Relaxed point defects in SnCNSF (Pnma)

Each is one defect in a periodic cell, named by the atoms that it adds and removes. Nearby atoms may have rearranged, and its site needn't be the most stable one. Unless it was free, the lattice is the bulk crystal's, which may come from another functional.

One interstitial K atom (C16F16KN16S16Sn16, charge +1), loosely relaxed in r2SCAN+rVV10:
81
Lattice="7.599 -8.5847 0 7.599 8.5847 0 0 0 11.9052" pbc="T T T"
F 8.205 7.477 0.244
F 8.232 -5.368 0.305
F 8.236 -1.091 0.298
F 8.195 3.232 0.252
N 12.747 -0.824 0.376
N 5.128 2.96 0.361
N 5.247 -5.407 0.457
N 5.248 -1.039 0.453
Sn 1.025 1.023 1.143
Sn 8.63 1.084 1.142
Sn 8.808 5.345 1.122
Sn 8.565 -3.234 1.217
C 4.354 -1.075 1.222
C 11.87 -0.8 1.172
C 4.261 2.928 1.167
C 11.95 3.204 1.224
K 5.468 5.352 1.85
S 3.169 -1.118 2.318
S 10.769 -0.899 2.34
S 3.169 3.019 2.345
S 10.763 3.236 2.32
S 6.964 -5.409 3.581
S 6.969 -1.037 3.583
S 6.982 3.075 3.588
S 6.972 7.647 3.594
C 8.126 -5.411 4.699
Sn 4.868 -3.219 4.727
C 8.127 -1.045 4.704
C 8.148 3.206 4.695
C 8.146 7.508 4.689
Sn 4.814 1.033 4.776
Sn 12.407 1.106 4.776
Sn 4.75 5.365 5.066
N 9.011 -5.413 5.482
N 1.431 -1.16 5.466
N 9.009 -1.052 5.49
N 9.023 3.279 5.482
F 4.435 -1.079 5.645
F 12.028 3.216 5.641
F 11.989 -1.084 5.768
F 4.391 3.22 5.766
F 3.247 -3.226 6.285
F 3.185 1.041 6.316
F 10.782 1.092 6.319
N 6.238 -3.214 6.437
F 10.751 -3.227 6.441
N 6.215 1.065 6.465
N 13.811 1.096 6.464
N 6.129 5.371 6.726
C 7.096 -7.535 7.243
C 7.11 -3.225 7.233
Sn 2.813 -1.119 7.181
C 7.098 1.093 7.246
Sn 10.419 3.247 7.188
Sn 10.307 -5.47 7.264
Sn 10.311 -0.987 7.266
C 7.091 5.361 7.413
S 8.253 -7.59 8.364
S 8.252 -3.235 8.369
S 8.256 1.128 8.368
S 8.334 5.35 8.431
S 4.549 -3.221 9.434
S 12.02 -3.224 9.519
S 4.492 1.028 9.453
S 12.095 1.106 9.456
C 3.392 -3.236 10.545
Sn 6.639 -5.377 10.647
Sn 6.64 -1.077 10.643
Sn 14.196 -1.04 10.585
C 3.323 1.021 10.565
C 10.922 1.101 10.564
Sn 6.591 3.161 10.581
C 10.901 -3.236 10.675
N 2.434 1.017 11.341
N 10.03 1.093 11.337
N 10.099 5.331 11.321
F 7.072 -7.522 11.453
N 10.054 -3.247 11.499
F 7.064 1.064 11.457
F 7.002 -3.229 11.594
F 6.912 5.357 11.596
